Relaxed structures from a DFT study of an ordered alloy with Te on 1 of 16 Si sites in Si (Fd-3m); neutral Si15Te cell of symmetry F-43m, in shear on (111) along [11-2]

They can include metastable forms, forms that only their symmetry keeps from distorting, and reference structures, such as a clean host or a free molecule. Many lattices were held, and may come from another functional.

The crystal with its guest (Si15Te), relaxed in RPBE with its shear strain held at 24.5% and its other strains free:
{"group": "Cm", "cell": {"a": 13.031, "b": 7.909, "c": 8.798, "beta": 132.11}, "sites": [["Si", "2a", 0.0173, 0, 0.5169], ["Si", "2a", 0.3695, 0.5, 0.579], ["Si", "2a", 0.3708, 0.5, 0.1606], ["Si", "2a", 0.3827, 0, 0.6273], ["Si", "2a", 0.383, 0, 0.139], ["Si", "2a", 0.4835, 0, 0.9834], ["Si", "2a", 0.4992, 0, 0.4993], ["Si", "4b", 0.1337, 0.2665, 0.1339], ["Si", "4b", 0.1417, 0.2575, 0.6421], ["Si", "4b", 0.2435, 0.2468, 0.4887], ["Si", "4b", 0.2442, 0.2471, 0.999], ["Te", "2a", 0.4678, 0.5, 0.967]]}

The crystal with its guest (Si15Te), relaxed in RPBE with its shear strain held at 28% and its other strains free:
{"group": "Cm", "cell": {"a": 12.959, "b": 7.932, "c": 8.917, "beta": 133.23}, "sites": [["Si", "2a", 0.0017, 0.5, 0.5016], ["Si", "2a", 0.0183, 0.5, 0.0184], ["Si", "2a", 0.1162, 0.5, 0.8605], ["Si", "2a", 0.1166, 0.5, 0.372], ["Si", "2a", 0.1281, 0, 0.8394], ["Si", "2a", 0.1289, 0, 0.4175], ["Si", "2a", 0.4827, 0.5, 0.4829], ["Si", "4b", 0.2571, 0.2529, 0.0025], ["Si", "4b", 0.2576, 0.253, 0.5123], ["Si", "4b", 0.3569, 0.2424, 0.3567], ["Si", "4b", 0.3653, 0.2334, 0.8653], ["Te", "2a", 0.0337, 0, 0.0341]]}

The crystal with its guest (Si15Te), relaxed in RPBE with its shear strain held at 31.5% and its other strains free:
{"group": "Cm", "cell": {"a": 12.896, "b": 7.954, "c": 9.034, "beta": 134.38}, "sites": [["Si", "2a", 0.003, 0.5, 0.5029], ["Si", "2a", 0.0198, 0.5, 0.0199], ["Si", "2a", 0.1152, 0.5, 0.8599], ["Si", "2a", 0.1156, 0.5, 0.3708], ["Si", "2a", 0.1273, 0, 0.84], ["Si", "2a", 0.1277, 0, 0.415], ["Si", "2a", 0.4833, 0.5, 0.4833], ["Si", "4b", 0.2584, 0.2529, 0.0042], ["Si", "4b", 0.2589, 0.2529, 0.5131], ["Si", "4b", 0.3557, 0.2424, 0.3556], ["Si", "4b", 0.3637, 0.2334, 0.8637], ["Te", "2a", 0.0348, 0, 0.035]]}

The crystal with its guest (Si15Te), relaxed in RPBE with its shear strain held at 35% and its other strains free:
{"group": "Cm", "cell": {"a": 12.811, "b": 7.981, "c": 8.987, "beta": 134.44}, "sites": [["Si", "2a", 0.0001, 0, 0.5045], ["Si", "2a", 0.0002, 0.5, 0.4844], ["Si", "2a", 0.2143, 0.5, 0.8405], ["Si", "2a", 0.2448, 0, 0.8591], ["Si", "2a", 0.2551, 0.5, 0.3692], ["Si", "2a", 0.2857, 0, 0.4122], ["Si", "2a", 0.5, 0, 0.0217], ["Si", "4b", 0.246, 0.2474, 0.0059], ["Si", "4b", 0.254, 0.2527, 0.514], ["Si", "4b", 0.4999, 0.2332, 0.8619], ["Si", "4b", 0.4999, 0.2574, 0.3544], ["Te", "2a", 0.0001, 0, 0.036]]}

The crystal with its guest (Si15Te), relaxed in RPBE with its shear strain held at 42% and its other strains free:
{"group": "Cm", "cell": {"a": 12.605, "b": 8.023, "c": 8.527, "beta": 132.0}, "sites": [["Si", "2a", 0, 0.5, 0.4869], ["Si", "2a", 0.0005, 0.5, 0.0302], ["Si", "2a", 0.2185, 0.5, 0.8386], ["Si", "2a", 0.2448, 0, 0.8563], ["Si", "2a", 0.2544, 0.5, 0.3677], ["Si", "2a", 0.282, 0, 0.4058], ["Si", "2a", 0.4997, 0.5, 0.5097], ["Si", "4b", 0.0002, 0.2704, 0.8571], ["Si", "4b", 0.247, 0.2491, 0.0087], ["Si", "4b", 0.253, 0.2515, 0.5176], ["Si", "4b", 0.4988, 0.2575, 0.3509], ["Te", "2a", 0.0019, 0, 0.0363]]}

The crystal with its guest (Si15Te), relaxed in RPBE with its shear strain held at 38.5% and its other strains free:
{"group": "Cm", "cell": {"a": 12.704, "b": 8.004, "c": 8.754, "beta": 133.24}, "sites": [["Si", "2a", 0.0003, 0.5, 0.0265], ["Si", "2a", 0.2159, 0.5, 0.8389], ["Si", "2a", 0.2446, 0, 0.8576], ["Si", "2a", 0.255, 0.5, 0.3688], ["Si", "2a", 0.2842, 0, 0.4094], ["Si", "2a", 0.4998, 0.5, 0.5062], ["Si", "2a", 0.4999, 0, 0.4845], ["Si", "4b", 0.0001, 0.2685, 0.8606], ["Si", "4b", 0.2461, 0.2484, 0.0067], ["Si", "4b", 0.2539, 0.2521, 0.516], ["Si", "4b", 0.4994, 0.2576, 0.3521], ["Te", "2a", 0.0011, 0, 0.0373]]}
